Relaxed surfaces of Ti3AlN (Pm-3m)

Miller indices refer to the conventional cell with roughly a = 4.1 Å. A slab's termination, or an adsorbate's site, needn't be the most stable one. Unless it was free, the lattice is the bulk crystal's, which may come from another functional.

A (100) slab with AlTi beyond the crystal's formula (Al4N3Ti10), relaxed in r2SCAN:
17
Lattice="4.1114 0 0 0 4.1114 0 0 0 27.0342" pbc="T T F"
Al 0 0 7.437
Ti 2.056 2.056 7.408
N 2.056 2.056 9.398
Ti 2.056 0 9.472
Ti 0 2.056 9.472
Al 0 0 11.465
Ti 2.056 2.056 11.46
Ti 2.056 0 13.517
Ti 0 2.056 13.517
N 2.056 2.056 13.517
Al 0 0 15.569
Ti 2.056 2.056 15.574
Ti 2.056 0 17.562
Ti 0 2.056 17.562
N 2.056 2.056 17.636
Al 0 0 19.597
Ti 2.056 2.056 19.626

A (100) slab with NTi2 beyond the crystal's formula (Al3N4Ti11), relaxed in r2SCAN:
18
Lattice="4.1114 0 0 0 4.1114 0 0 0 27.0342" pbc="T T F"
N 2.056 2.056 7.187
Ti 2.056 0 7.511
Ti 0 2.056 7.511
Al 0 0 9.376
Ti 2.056 2.056 9.399
N 2.056 2.056 11.443
Ti 2.056 0 11.485
Ti 0 2.056 11.485
Al 0 0 13.517
Ti 2.056 2.056 13.517
Ti 2.056 0 15.549
Ti 0 2.056 15.549
N 2.056 2.056 15.591
Ti 2.056 2.056 17.635
Al 0 0 17.658
Ti 2.056 0 19.523
Ti 0 2.056 19.523
N 2.056 2.056 19.847

A (100) slab with Al3Ti7 beyond the crystal's formula (Al4NTi10), relaxed in r2SCAN:
15
Lattice="4.1114 0 0 0 4.1114 0 0 0 27.0342" pbc="T T F"
Al 0 0 7.581
Ti 2.056 2.056 7.58
Ti 2.056 0 9.442
Ti 0 2.056 9.442
Ti 2.056 2.056 11.432
Al 0 0 11.454
Ti 2.056 0 13.517
Ti 0 2.056 13.517
N 2.056 2.056 13.517
Al 0 0 15.58
Ti 2.056 2.056 15.602
Ti 2.056 0 17.592
Ti 0 2.056 17.592
Al 0 0 19.453
Ti 2.056 2.056 19.454
